Relaxed point defects in ErTiO3Cl (C2/m)

Each is one defect in a periodic cell, named by the atoms that it adds and removes. Nearby atoms may have rearranged, and its site needn't be the most stable one. Unless it was free, the lattice is the bulk crystal's, which may come from another functional.

O in place of one Er atom (Cl10Er9O31Ti10, charge +1, atomic moments summing to 1.7 μB), loosely relaxed in r2SCAN:
60
Lattice="2.8124 0 -9.2832 9.7645 0 0.0246 4.8823 -9.6493 0.0123" pbc="T T T"
Cl 11.418 -7.354 -8.479
Cl 6.407 -5.921 -8.38
Cl 11.188 -3.834 -8.367
Cl 6.374 -2.06 -8.386
Cl 11.138 -0.026 -8.409
Er 4.555 -3.867 -7.488
Er 14.165 -7.732 -7.44
Er 9.367 -5.806 -7.425
Er 9.261 -1.931 -7.445
O 13.286 -9.645 -6.968
O 9.817 -9.061 -6.991
O 8.522 -3.905 -6.974
O 13.454 -5.751 -6.933
O 3.576 -2.064 -6.853
O 8.912 -8.056 -6.805
O 10.491 -9.381 -5.882
O 5.898 -7.773 -5.843
O 10.769 -5.814 -5.811
O 5.88 -3.904 -5.814
O 10.698 -1.893 -5.78
O 8.138 -5.914 -5.381
O 13.012 -7.697 -5.255
Ti 12.537 -5.744 -5.322
Ti 7.645 -3.926 -5.335
O 12.978 -3.789 -5.263
O 8.068 -1.966 -5.283
Ti 2.677 -1.86 -5.195
Ti 7.806 -0.034 -5.233
Ti 7.565 -7.775 -5.112
O 3.088 -0.009 -4.967
O 4.444 -5.759 -4.051
O 9.313 -3.916 -4.073
O 9.325 -0.019 -4.1
Ti 14.621 -7.641 -4.005
Ti 9.826 -5.842 -3.954
Ti 4.935 -3.808 -3.97
Ti 9.788 -2.047 -3.983
O 4.459 -1.911 -4.002
O 9.308 -7.729 -3.907
Ti 4.811 -0.011 -3.85
O 6.668 -0.027 -3.631
O 6.675 -7.61 -3.47
O 11.592 -5.772 -3.472
O 6.704 -3.894 -3.488
O 11.541 -2.061 -3.413
O 13.839 -7.734 -2.353
O 8.961 -5.778 -2.305
O 4.073 -3.847 -2.321
O 8.934 -1.953 -2.339
O 4.109 -0.014 -2.182
Er 13.04 -5.786 -1.862
Er 8.108 -3.875 -1.853
Er 8.154 -0.021 -1.87
Er 8.117 -7.708 -1.793
Er 3.199 -1.941 -1.768
Cl 6.229 -9.621 -1.012
Cl 11.18 -7.737 -0.959
Cl 6.218 -5.778 -0.906
Cl 11.118 -3.941 -0.865
Cl 6.232 -1.936 -0.942

O in place of one Er atom (Cl10Er9O31Ti10, charge -1), loosely relaxed in r2SCAN:
60
Lattice="2.8124 0 -9.2832 9.7645 0 0.0246 4.8823 -9.6493 0.0123" pbc="T T T"
Cl 11.389 -7.361 -8.502
Cl 6.401 -5.94 -8.374
Cl 11.174 -3.822 -8.401
Cl 6.371 -2.102 -8.426
Cl 11.122 -0.01 -8.423
Er 14.161 -7.717 -7.415
Er 9.393 -5.84 -7.389
Er 4.431 -3.765 -7.403
Er 9.233 -1.93 -7.433
O 13.245 -9.636 -7.004
O 8.522 -3.917 -6.977
O 3.511 -1.947 -6.957
O 9.775 -9.123 -6.907
O 13.436 -5.748 -6.934
O 8.967 -7.936 -6.684
O 5.906 -7.79 -5.848
O 10.786 -5.742 -5.785
O 5.87 -3.887 -5.815
O 10.692 -1.896 -5.824
O 10.606 -9.35 -5.728
Ti 2.759 -1.875 -5.393
O 13.033 -7.708 -5.268
O 8.137 -5.89 -5.343
Ti 12.562 -5.726 -5.291
Ti 7.644 -3.913 -5.337
O 8.047 -1.95 -5.318
Ti 7.695 -0.002 -5.297
Ti 7.607 -7.814 -5.169
O 13.004 -3.861 -5.194
O 3.093 -0.003 -4.954
O 9.308 -3.9 -4.067
O 9.293 -0.013 -4.105
Ti 14.645 -7.701 -4.001
O 4.459 -5.791 -4.023
Ti 9.817 -5.844 -3.957
Ti 4.914 -3.833 -3.969
Ti 9.823 -2.011 -4.023
O 4.456 -1.928 -4.022
O 9.313 -7.726 -3.877
Ti 4.843 -0.032 -3.891
O 6.685 -0.055 -3.558
O 6.674 -7.629 -3.475
O 6.695 -3.899 -3.486
O 11.584 -5.827 -3.443
O 11.529 -2.063 -3.446
O 13.857 -7.743 -2.331
O 8.959 -5.773 -2.298
O 4.069 -3.857 -2.308
O 8.952 -1.95 -2.35
O 4.117 -0.029 -2.197
Er 13.048 -5.808 -1.857
Er 8.127 -3.857 -1.892
Er 8.167 -0.034 -1.894
Er 8.125 -7.726 -1.831
Er 3.168 -1.935 -1.842
Cl 6.24 -9.628 -0.961
Cl 11.183 -7.744 -0.943
Cl 6.222 -5.776 -0.894
Cl 6.251 -1.95 -0.943
Cl 11.117 -3.95 -0.842

O in place of one Er atom (Cl10Er9O31Ti10, charge -3), loosely relaxed in r2SCAN:
60
Lattice="2.8124 0 -9.2832 9.7645 0 0.0246 4.8823 -9.6493 0.0123" pbc="T T T"
Cl 11.351 -7.515 -8.512
Cl 6.235 -5.756 -8.459
Cl 11.194 -3.866 -8.396
Cl 6.393 -2.109 -8.449
Cl 11.11 -0.102 -8.423
Er 14.144 -7.759 -7.39
Er 9.37 -5.896 -7.38
Er 4.435 -3.795 -7.385
Er 9.26 -1.954 -7.384
O 7.969 -7.61 -7.31
O 8.523 -3.94 -6.957
O 3.542 -1.954 -6.964
O 8.442 -0.031 -6.977
O 13.406 -5.78 -6.938
O 9.21 -7.948 -6.58
O 5.826 -7.788 -5.829
O 10.799 -5.73 -5.77
O 5.899 -3.906 -5.806
O 10.73 -1.946 -5.804
O 5.891 -0.116 -5.687
Ti 7.695 -7.831 -5.353
Ti 2.803 -1.867 -5.383
Ti 12.569 -5.77 -5.274
Ti 7.679 -3.927 -5.294
O 8.117 -1.989 -5.253
Ti 7.612 -0.042 -5.276
O 12.987 -7.741 -5.237
O 8.17 -5.845 -5.239
O 13.037 -3.885 -5.203
O 3.088 -0.017 -5
Ti 14.728 -7.762 -4.021
Ti 9.824 -5.855 -3.959
O 4.475 -5.809 -4.03
Ti 4.929 -3.872 -3.979
O 9.342 -3.906 -4.006
O 4.484 -1.959 -4.023
Ti 9.854 -1.98 -3.988
Ti 4.993 -0.047 -3.996
O 9.395 -0.036 -4.012
O 9.396 -7.76 -3.949
O 6.737 -7.647 -3.537
O 6.713 -3.908 -3.463
O 11.602 -5.828 -3.435
O 11.575 -2.064 -3.438
O 6.764 -0.026 -3.395
O 13.918 -7.733 -2.304
O 8.978 -5.831 -2.289
O 4.094 -3.875 -2.305
O 8.987 -1.974 -2.305
O 4.168 -0.052 -2.253
Er 8.15 -7.802 -1.906
Er 13.073 -5.829 -1.885
Er 8.171 -3.891 -1.891
Er 3.247 -1.925 -1.879
Er 8.27 -0.02 -1.854
Cl 1.395 -0.007 -0.963
Cl 11.222 -7.76 -0.913
Cl 6.229 -5.79 -0.88
Cl 11.08 -3.898 -0.875
Cl 6.281 -2.004 -0.909

O in place of one Er atom (Cl10Er9O31Ti10, charge +2, atomic moments summing to 2.5 μB), loosely relaxed in r2SCAN:
60
Lattice="2.8124 0 -9.2832 9.7645 0 0.0246 4.8823 -9.6493 0.0123" pbc="T T T"
Cl 11.467 -0.044 -8.555
Cl 11.422 -7.365 -8.476
Cl 6.415 -5.94 -8.38
Cl 11.174 -3.822 -8.382
Cl 6.381 -2.007 -8.4
Er 4.585 -3.854 -7.508
Er 14.155 -7.662 -7.414
Er 9.368 -5.815 -7.428
Er 9.258 -1.999 -7.43
O 9.826 -9.035 -6.988
O 8.492 -3.931 -6.98
O 8.519 0 -7.008
O 13.437 -5.707 -6.932
O 8.911 -8.038 -6.79
O 3.592 -2.108 -6.805
O 10.487 -9.377 -5.872
O 5.908 -7.781 -5.848
O 10.763 -5.799 -5.806
O 5.869 -3.919 -5.8
O 10.705 -1.872 -5.787
O 8.132 -5.913 -5.357
O 13.009 -7.697 -5.294
Ti 12.528 -5.742 -5.315
Ti 7.636 -3.943 -5.325
O 8.058 -1.964 -5.314
Ti 7.796 -0.04 -5.297
O 12.962 -3.79 -5.198
Ti 2.669 -1.859 -5.18
Ti 7.565 -7.772 -5.094
O 3.102 -0.007 -4.973
O 4.449 -5.771 -4.058
O 9.32 -3.906 -4.089
O 9.278 -0.019 -4.114
Ti 14.615 -7.645 -4.018
Ti 9.833 -5.833 -3.961
Ti 4.944 -3.816 -3.969
Ti 9.769 -2.042 -3.998
O 9.304 -7.72 -3.881
O 4.449 -1.918 -3.945
Ti 4.766 -0.012 -3.836
O 6.63 -0.03 -3.678
O 11.598 -5.786 -3.472
O 6.714 -3.882 -3.483
O 6.665 -7.656 -3.449
O 11.524 -2.027 -3.399
O 13.831 -7.749 -2.368
O 8.919 -1.948 -2.357
O 8.995 -5.743 -2.294
O 4.115 -3.887 -2.297
O 3.977 -0.002 -2.182
Er 8.073 -0.022 -1.986
Er 13.046 -5.812 -1.863
Er 8.145 -7.63 -1.792
Er 8.108 -3.86 -1.842
Er 3.238 -2.01 -1.792
Cl 6.055 -9.642 -0.859
Cl 11.185 -7.788 -0.915
Cl 6.221 -5.794 -0.905
Cl 11.135 -3.934 -0.884
Cl 6.239 -1.876 -0.914

O in place of one Er atom (Cl10Er9O31Ti10, charge -2, atomic moments summing to 0.9 μB), loosely relaxed in r2SCAN:
60
Lattice="2.8124 0 -9.2832 9.7645 0 0.0246 4.8823 -9.6493 0.0123" pbc="T T T"
Cl 11.349 -7.532 -8.49
Cl 6.322 -5.82 -8.424
Cl 11.213 -3.865 -8.4
Cl 6.397 -2.093 -8.448
Cl 11.112 -0.053 -8.407
Er 14.145 -7.742 -7.386
Er 9.417 -5.785 -7.419
Er 4.459 -3.789 -7.401
Er 9.259 -1.926 -7.393
O 8.12 -7.802 -7.322
O 8.537 -3.915 -6.979
O 3.545 -1.95 -6.967
O 8.443 -0.01 -6.968
O 13.415 -5.77 -6.945
O 9.219 -7.954 -6.547
O 5.841 -7.78 -5.81
O 10.795 -5.749 -5.801
O 5.899 -3.907 -5.81
O 10.727 -1.944 -5.815
O 5.875 -0.059 -5.695
Ti 2.796 -1.883 -5.393
O 8.171 -5.883 -5.329
Ti 12.575 -5.758 -5.287
Ti 7.673 -3.917 -5.309
O 8.101 -1.984 -5.267
Ti 7.596 -0.043 -5.278
Ti 7.617 -7.851 -5.212
O 12.997 -7.734 -5.224
O 13.032 -3.875 -5.212
O 3.085 -0.011 -5.016
Ti 14.662 -7.766 -4.002
Ti 9.816 -5.857 -3.973
O 4.457 -5.805 -4.027
Ti 4.924 -3.863 -3.979
O 9.33 -3.916 -4.038
O 4.484 -1.955 -4.036
Ti 9.853 -1.982 -3.998
Ti 4.992 -0.053 -3.973
O 9.384 -0.033 -4.012
O 9.372 -7.761 -3.929
O 6.716 -7.657 -3.501
O 11.589 -5.823 -3.454
O 6.715 -3.919 -3.483
O 11.568 -2.058 -3.441
O 6.756 -0.044 -3.397
O 13.894 -7.732 -2.294
O 8.973 -5.825 -2.304
O 4.097 -3.869 -2.306
O 8.996 -1.985 -2.314
O 4.149 -0.054 -2.248
Er 8.166 -7.797 -1.869
Er 13.054 -5.813 -1.883
Er 8.163 -3.893 -1.905
Er 3.231 -1.925 -1.871
Er 8.265 -0.041 -1.849
Cl 1.39 -0.006 -0.968
Cl 11.199 -7.749 -0.898
Cl 6.238 -5.778 -0.888
Cl 11.107 -3.935 -0.863
Cl 6.296 -1.986 -0.9

O in place of one Ti atom (Cl10Er10O31Ti9, charge -2), loosely relaxed in r2SCAN:
60
Lattice="2.8124 0 -9.2832 9.7645 0 0.0246 4.8823 -9.6493 0.0123" pbc="T T T"
Cl 11.209 -7.695 -8.451
Cl 6.326 -1.959 -8.463
Cl 6.331 -5.793 -8.402
Cl 11.213 -3.859 -8.389
Cl 11.28 -0.001 -8.383
Er 9.254 -5.758 -7.389
Er 4.369 -3.894 -7.4
Er 4.414 -0.001 -7.358
Er 14.204 -7.731 -7.321
Er 9.323 -1.921 -7.334
O 8.491 -7.695 -6.966
O 13.318 -5.835 -6.994
O 8.435 -3.818 -7.007
O 3.611 -1.956 -6.973
O 8.526 -0.002 -6.957
O 5.948 -0.001 -5.964
O 5.857 -7.662 -5.765
O 10.707 -5.765 -5.819
O 5.826 -3.888 -5.831
O 10.739 -1.99 -5.752
O 7.918 -9.648 -5.39
Ti 12.428 -9.647 -5.3
Ti 7.687 -7.779 -5.267
Ti 12.479 -5.804 -5.292
O 8.068 -5.701 -5.314
O 12.949 -3.952 -5.301
Ti 7.597 -3.842 -5.305
Ti 2.805 -1.861 -5.276
O 12.982 -7.739 -5.235
O 8.1 -1.913 -5.245
Ti 14.684 -7.742 -3.956
O 9.168 -7.515 -4.025
O 4.401 -5.834 -4.012
Ti 9.75 -5.761 -4.001
Ti 4.868 -3.898 -4.012
O 9.283 -3.82 -3.999
O 4.281 -2.143 -4.036
Ti 9.802 -1.916 -3.969
O 9.296 -0.002 -3.946
O 11.55 -5.809 -3.474
O 6.668 -3.845 -3.487
O 5.263 -0.009 -3.476
O 6.68 -7.775 -3.436
O 11.563 -1.873 -3.421
O 11.609 -9.645 -3.329
O 13.894 -7.718 -2.231
O 9.01 -5.732 -2.238
O 4.128 -3.921 -2.249
O 9.011 -1.934 -2.243
O 4.49 -0.001 -2.226
Er 8.265 -7.702 -1.99
Er 3.383 -1.951 -2
Er 12.996 -5.812 -1.893
Er 8.115 -3.84 -1.906
Er 8.234 -0.001 -1.81
Cl 6.273 -5.801 -0.882
Cl 11.155 -3.851 -0.871
Cl 1.51 -0.002 -0.937
Cl 11.19 -7.706 -0.813
Cl 6.309 -1.946 -0.826

O in place of one Ti atom (Cl10Er10O31Ti9, charge -4), loosely relaxed in r2SCAN:
60
Lattice="2.8124 0 -9.2832 9.7645 0 0.0246 4.8823 -9.6493 0.0123" pbc="T T T"
Cl 11.173 -7.639 -8.445
Cl 6.341 -5.75 -8.42
Cl 11.222 -3.859 -8.395
Cl 6.314 -1.984 -8.382
Cl 16.052 -9.626 -8.336
Er 9.24 -9.607 -7.369
Er 4.422 -3.884 -7.358
Er 9.199 -1.866 -7.365
Er 14.179 -7.743 -7.29
Er 9.329 -5.745 -7.345
O 8.472 -7.655 -6.991
O 13.34 -5.791 -6.976
O 8.467 -3.833 -6.984
O 3.589 -1.949 -7.012
O 13.381 -9.621 -6.909
O 10.762 -9.559 -6.027
O 5.886 -7.569 -5.777
O 10.787 -5.754 -5.785
O 5.889 -3.962 -5.843
O 10.686 -1.998 -5.834
O 7.83 -9.625 -5.49
Ti 2.686 -1.811 -5.379
Ti 7.71 -7.732 -5.253
O 8.166 -5.747 -5.3
Ti 7.631 -3.869 -5.261
Ti 12.284 -9.617 -5.169
O 13.026 -7.678 -5.234
Ti 12.564 -5.785 -5.242
O 13.047 -3.856 -5.244
O 8.073 -1.926 -5.212
O 14.378 -9.636 -3.986
Ti 14.719 -7.724 -3.967
O 9.242 -7.605 -4.026
O 4.453 -5.785 -3.989
Ti 9.799 -5.822 -3.963
O 9.335 -3.855 -3.998
Ti 4.902 -3.756 -3.972
O 5.57 -1.985 -4.037
Ti 9.772 -1.89 -3.983
O 4.132 -1.842 -3.929
O 11.798 -9.404 -3.461
O 6.719 -7.763 -3.455
O 6.756 -4.103 -3.488
O 11.552 -1.913 -3.492
O 11.613 -5.78 -3.445
O 4.142 -3.81 -2.262
O 8.952 -1.926 -2.298
O 13.93 -7.69 -2.243
O 9.084 -5.769 -2.227
Er 8.286 -7.82 -1.958
Er 13.04 -9.606 -1.884
Er 13.094 -5.763 -1.909
Er 8.158 -3.885 -1.93
Er 3.23 -1.81 -1.851
O 4.083 -0.027 -1.78
Cl 6.273 -5.769 -0.858
Cl 1.243 -0.024 -0.858
Cl 11.216 -7.65 -0.798
Cl 11.146 -3.848 -0.849
Cl 6.324 -1.962 -0.836

O in place of one Ti atom (Cl10Er10O31Ti9, charge -6), loosely relaxed in r2SCAN:
60
Lattice="2.8124 0 -9.2832 9.7645 0 0.0246 4.8823 -9.6493 0.0123" pbc="T T T"
Cl 11.174 -3.818 -8.471
Cl 11.168 -7.608 -8.429
Cl 6.311 -5.741 -8.404
Cl 6.259 -1.948 -8.447
Cl 16.074 -9.575 -8.34
Er 9.223 -9.614 -7.354
Er 4.348 -3.831 -7.385
Er 14.166 -7.701 -7.292
Er 9.269 -5.676 -7.311
Er 9.293 -1.867 -7.262
O 13.405 -9.585 -6.981
O 8.468 -7.647 -6.999
O 13.299 -5.765 -7.002
O 3.56 -1.918 -6.982
O 8.406 -3.774 -6.947
O 10.784 -9.623 -6.047
O 5.803 -3.852 -5.875
O 5.872 -7.53 -5.775
O 10.746 -5.714 -5.79
O 10.763 -2.027 -5.74
O 7.877 -9.581 -5.439
O 8.188 -5.733 -5.374
Ti 7.703 -7.693 -5.255
O 13.008 -7.679 -5.264
Ti 12.517 -5.729 -5.258
O 12.978 -3.887 -5.261
O 8.196 -1.822 -5.31
Ti 12.317 -9.606 -5.197
Ti 7.524 -3.793 -5.154
Ti 2.836 -1.804 -5.208
O 14.346 -9.603 -3.967
Ti 14.69 -7.693 -3.969
O 9.203 -7.549 -3.99
O 4.325 -5.797 -3.997
Ti 5.054 -3.811 -3.96
O 9.231 -3.805 -4.003
O 4.254 -1.98 -4.02
Ti 9.78 -1.86 -3.986
Ti 9.719 -5.759 -3.947
O 6.62 -2.71 -3.674
O 6.66 -4.921 -3.65
O 11.76 -9.435 -3.496
O 6.676 -7.819 -3.456
O 11.537 -5.741 -3.44
O 11.538 -1.82 -3.409
O 8.946 -1.924 -2.284
O 13.883 -7.668 -2.244
O 8.995 -5.671 -2.224
O 4.252 -3.849 -2.227
Er 7.805 -3.811 -2.149
Er 8.221 -7.748 -1.954
Er 3.386 -1.795 -1.992
Er 13.024 -9.616 -1.927
Er 13.043 -5.724 -1.932
O 8.962 -9.585 -1.816
Cl 11.193 -3.831 -0.868
Cl 6.13 -9.619 -0.831
Cl 11.193 -7.625 -0.805
Cl 6.216 -5.807 -0.797
Cl 6.273 -1.844 -0.77

O in place of one Ti atom (Cl10Er10O31Ti9, charge -1, atomic moments summing to 0.9 μB), loosely relaxed in r2SCAN:
60
Lattice="2.8124 0 -9.2832 9.7645 0 0.0246 4.8823 -9.6493 0.0123" pbc="T T T"
Cl 6.339 -1.956 -8.456
Cl 11.22 -7.695 -8.443
Cl 6.337 -5.794 -8.404
Cl 11.221 -3.857 -8.392
Cl 11.291 -0.001 -8.356
Er 14.219 -7.696 -7.353
Er 9.274 -5.77 -7.398
Er 4.39 -3.881 -7.411
Er 9.336 -1.955 -7.365
Er 4.441 -0.003 -7.346
O 13.333 -5.814 -6.985
O 8.45 -3.837 -6.998
O 3.621 -1.952 -6.956
O 8.531 -0.001 -7.036
O 8.503 -7.701 -6.948
O 5.965 -0.002 -5.933
O 5.855 -7.695 -5.778
O 10.715 -5.765 -5.812
O 5.832 -3.89 -5.825
O 10.737 -1.957 -5.765
Ti 12.499 -9.647 -5.414
O 3.069 0.001 -5.374
Ti 7.682 -7.782 -5.261
O 12.977 -7.74 -5.256
Ti 12.491 -5.786 -5.293
O 8.076 -5.726 -5.29
Ti 7.607 -3.859 -5.307
O 12.957 -3.927 -5.275
Ti 2.8 -1.858 -5.269
O 8.092 -1.911 -5.268
Ti 14.669 -7.741 -3.976
O 9.184 -7.549 -3.98
O 4.407 -5.838 -4.019
Ti 9.763 -5.771 -3.999
Ti 4.882 -3.886 -4.01
O 9.288 -3.816 -4.007
O 4.303 -2.104 -3.991
Ti 9.787 -1.918 -3.99
O 9.231 -0.003 -3.955
O 11.555 -5.819 -3.471
O 6.673 -3.834 -3.486
O 6.665 -7.774 -3.442
O 11.547 -1.878 -3.428
O 5.243 0 -3.422
O 11.45 -9.648 -3.277
O 4.111 -3.922 -2.259
O 8.995 -1.922 -2.258
O 13.879 -7.732 -2.244
O 8.993 -5.733 -2.247
O 4.528 0 -2.237
Er 8.195 -7.654 -1.965
Er 3.317 -2 -1.979
Er 13.002 -5.822 -1.885
Er 8.119 -3.833 -1.9
Er 8.303 -0.002 -1.748
Cl 6.258 -5.796 -0.896
Cl 11.141 -3.858 -0.885
Cl 6.309 -1.934 -0.851
Cl 1.49 -0.003 -0.94
Cl 11.191 -7.719 -0.838

O in place of one Ti atom (Cl10Er10O31Ti9, charge -3, atomic moments summing to 0.9 μB), loosely relaxed in r2SCAN:
60
Lattice="2.8124 0 -9.2832 9.7645 0 0.0246 4.8823 -9.6493 0.0123" pbc="T T T"
Cl 11.201 -7.645 -8.441
Cl 6.326 -5.754 -8.404
Cl 11.214 -3.844 -8.381
Cl 6.321 -1.954 -8.358
Cl 16.042 -9.627 -8.342
Er 9.233 -9.599 -7.375
Er 9.336 -5.749 -7.358
Er 9.2 -1.856 -7.391
Er 14.176 -7.727 -7.29
Er 4.431 -3.87 -7.341
O 8.469 -7.648 -6.981
O 8.466 -3.832 -6.982
O 3.594 -1.941 -6.998
O 13.386 -9.613 -6.902
O 13.342 -5.77 -6.944
O 10.776 -9.475 -6.039
O 5.877 -7.572 -5.767
O 10.788 -5.741 -5.778
O 5.901 -3.956 -5.809
O 10.677 -1.985 -5.845
O 7.835 -9.621 -5.473
Ti 2.652 -1.802 -5.385
O 8.168 -5.744 -5.285
Ti 7.672 -3.868 -5.269
Ti 12.289 -9.591 -5.189
Ti 7.704 -7.731 -5.249
O 13.017 -7.666 -5.198
Ti 12.552 -5.758 -5.228
O 13.067 -3.82 -5.208
O 8.082 -1.926 -5.214
O 5.539 -1.92 -4.332
O 14.373 -9.637 -3.977
Ti 14.726 -7.757 -3.959
O 9.251 -7.611 -4.021
O 4.469 -5.759 -3.971
Ti 9.8 -5.832 -3.956
O 9.329 -3.847 -3.993
Ti 9.765 -1.902 -3.976
Ti 4.945 -3.863 -3.936
O 4.233 -1.802 -3.947
O 11.751 -9.553 -3.453
O 11.572 -1.929 -3.506
O 6.722 -7.75 -3.443
O 11.615 -5.77 -3.432
O 6.747 -4.063 -3.445
O 13.893 -7.692 -2.26
O 4.139 -3.801 -2.263
O 8.982 -1.933 -2.284
O 9.07 -5.777 -2.232
Er 8.293 -7.83 -1.959
Er 13.034 -9.623 -1.875
Er 13.08 -5.769 -1.875
Er 8.178 -3.89 -1.886
O 4.072 -0.096 -1.927
Er 3.163 -1.869 -1.809
Cl 6.256 -5.775 -0.852
Cl 6.304 -1.967 -0.865
Cl 1.281 -0.002 -0.857
Cl 11.187 -7.68 -0.822
Cl 11.122 -3.876 -0.821

O in place of one Ti atom (Cl10Er10O31Ti9, charge -5, atomic moments summing to 0.9 μB), loosely relaxed in r2SCAN:
60
Lattice="2.8124 0 -9.2832 9.7645 0 0.0246 4.8823 -9.6493 0.0123" pbc="T T T"
Cl 11.167 -7.603 -8.428
Cl 6.306 -5.733 -8.401
Cl 11.182 -3.821 -8.449
Cl 6.26 -1.95 -8.449
Cl 16.075 -9.588 -8.333
Er 9.219 -9.61 -7.372
Er 4.358 -3.831 -7.389
Er 14.162 -7.706 -7.309
Er 9.262 -5.69 -7.327
Er 9.286 -1.857 -7.28
O 13.403 -9.589 -6.969
O 8.463 -7.644 -6.993
O 13.305 -5.765 -6.993
O 8.405 -3.777 -6.95
O 3.563 -1.919 -6.977
O 10.771 -9.617 -6.048
O 5.815 -3.838 -5.858
O 5.861 -7.542 -5.784
O 10.737 -5.706 -5.795
O 10.752 -2.027 -5.749
O 7.863 -9.585 -5.432
O 8.156 -5.719 -5.358
Ti 7.694 -7.7 -5.259
O 12.99 -7.677 -5.252
Ti 12.507 -5.748 -5.267
O 8.167 -1.837 -5.306
Ti 12.308 -9.605 -5.214
O 12.993 -3.883 -5.246
Ti 7.554 -3.785 -5.2
Ti 2.818 -1.798 -5.226
O 14.369 -9.602 -3.981
Ti 14.686 -7.699 -3.981
O 9.206 -7.55 -4.007
O 4.342 -5.776 -4.011
Ti 9.729 -5.768 -3.959
Ti 4.934 -3.802 -3.987
O 9.231 -3.805 -3.992
O 4.268 -1.987 -4.034
Ti 9.795 -1.855 -3.99
O 6.663 -4.776 -3.586
O 6.631 -2.818 -3.599
O 11.77 -9.55 -3.498
O 6.677 -7.732 -3.459
O 11.543 -5.749 -3.45
O 11.546 -1.833 -3.419
O 13.868 -7.666 -2.267
O 4.202 -3.844 -2.252
O 8.979 -1.909 -2.275
O 9.013 -5.692 -2.225
Er 7.958 -3.807 -2.039
Er 3.372 -1.78 -1.978
Er 13.031 -9.613 -1.909
Er 8.225 -7.76 -1.944
Er 13.029 -5.737 -1.922
O 8.978 -9.588 -1.845
Cl 6.14 -9.598 -0.851
Cl 11.176 -3.834 -0.87
Cl 11.193 -7.635 -0.816
Cl 6.215 -5.778 -0.807
Cl 6.281 -1.867 -0.769

Cl in place of one Er atom (Cl11Er9O30Ti10, charge +2), loosely relaxed in r2SCAN:
60
Lattice="2.8124 0 -9.2832 9.7645 0 0.0246 4.8823 -9.6493 0.0123" pbc="T T T"
Cl 11.331 -7.524 -8.393
Cl 6.388 -5.888 -8.362
Cl 6.439 -2.142 -8.396
Cl 11.078 -0.008 -8.442
Cl 11.278 -3.765 -8.347
Er 9.282 -1.935 -7.452
Er 14.16 -7.735 -7.445
Er 9.331 -5.866 -7.408
Er 4.447 -3.811 -7.419
Cl 4.69 -0.007 -7.129
O 13.451 -5.738 -6.964
O 8.566 -3.934 -6.981
O 3.829 -1.225 -6.962
O 8.4 -0.011 -6.969
O 8.715 -8.421 -6.936
O 5.601 -0.015 -5.915
O 5.878 -7.799 -5.827
O 10.77 -5.814 -5.83
O 5.887 -3.855 -5.839
O 10.764 -1.869 -5.809
O 8.151 -5.968 -5.424
Ti 7.655 -3.957 -5.365
O 13.029 -3.701 -5.415
O 12.989 -7.687 -5.265
Ti 12.535 -5.695 -5.349
O 8.109 -1.984 -5.281
Ti 7.805 0 -5.226
Ti 7.52 -7.806 -5.057
Ti 2.64 -1.86 -5.06
O 3.042 -0.01 -4.782
O 4.429 -5.736 -4.106
O 9.313 -3.934 -4.097
O 9.316 -0.009 -4.102
Ti 14.597 -7.61 -4.012
Ti 9.838 -5.865 -3.967
Ti 4.962 -3.814 -3.976
Ti 9.714 -2.068 -4.026
O 4.464 -1.919 -3.963
O 9.345 -7.754 -3.941
Ti 4.837 -0.016 -3.775
O 6.689 -0.013 -3.6
O 11.6 -5.732 -3.496
O 6.721 -3.936 -3.506
O 6.657 -7.556 -3.437
O 11.539 -2.112 -3.42
O 13.826 -7.712 -2.356
O 8.942 -1.959 -2.371
O 8.966 -5.801 -2.32
O 4.085 -3.866 -2.33
O 4.139 -0.013 -2.119
Er 8.128 -3.892 -1.85
Er 8.157 -0.012 -1.868
Er 8.118 -7.708 -1.752
Er 13.011 -5.776 -1.845
Er 3.233 -1.964 -1.76
Cl 1.34 -0.01 -1.015
Cl 11.139 -7.701 -0.935
Cl 6.245 -5.76 -0.864
Cl 11.126 -3.911 -0.853
Cl 6.255 -1.969 -0.939

Cl in place of one Er atom (Cl11Er9O30Ti10, charge -2), loosely relaxed in r2SCAN:
60
Lattice="2.8124 0 -9.2832 9.7645 0 0.0246 4.8823 -9.6493 0.0123" pbc="T T T"
Cl 11.486 -7.308 -8.464
Cl 6.384 -5.905 -8.379
Cl 11.198 -3.785 -8.388
Cl 6.375 -2.084 -8.429
Cl 10.959 -0.118 -8.435
Cl 8.859 -8.703 -8.118
Er 14.151 -7.738 -7.362
Er 9.408 -5.768 -7.39
Er 4.449 -3.775 -7.382
Er 9.21 -1.919 -7.37
O 13.279 -9.641 -6.953
O 13.467 -5.752 -6.891
O 8.508 -3.91 -6.947
O 3.525 -1.957 -6.942
O 8.638 -7.682 -6.777
O 5.882 -7.779 -5.786
O 10.795 -5.747 -5.775
O 5.887 -3.891 -5.793
O 10.712 -1.914 -5.79
O 10.727 -9.629 -5.689
Ti 2.782 -1.868 -5.367
Ti 12.577 -5.748 -5.256
Ti 7.661 -3.9 -5.275
Ti 7.567 -0.021 -5.279
O 13.009 -7.724 -5.206
O 8.147 -5.831 -5.217
O 13.018 -3.87 -5.167
O 8.081 -1.962 -5.248
Ti 7.611 -7.807 -5.133
O 7.98 -9.636 -4.991
Ti 14.66 -7.771 -3.957
O 4.467 -5.809 -4
Ti 9.827 -5.825 -3.959
Ti 4.927 -3.871 -3.971
O 9.341 -3.889 -4.014
Ti 9.85 -1.971 -3.977
O 4.483 -1.946 -4.013
Ti 4.963 -0.036 -3.995
O 9.373 -0.022 -3.993
O 9.363 -7.734 -3.932
O 6.714 -3.905 -3.459
O 6.696 -7.652 -3.415
O 11.603 -5.814 -3.431
O 11.572 -2.056 -3.428
O 6.735 -0.036 -3.409
O 13.898 -7.743 -2.256
O 9 -5.803 -2.282
O 4.117 -3.888 -2.291
O 8.972 -1.976 -2.297
O 4.155 -0.025 -2.246
Er 13.061 -5.816 -1.852
Er 8.161 -3.881 -1.875
Er 3.297 -1.94 -1.887
Er 8.196 -0.046 -1.861
Er 8.211 -7.759 -1.835
Cl 1.367 -0.155 -1.128
Cl 11.218 -7.738 -0.926
Cl 6.267 -5.767 -0.875
Cl 6.243 -2.017 -0.924
Cl 11.142 -3.95 -0.83
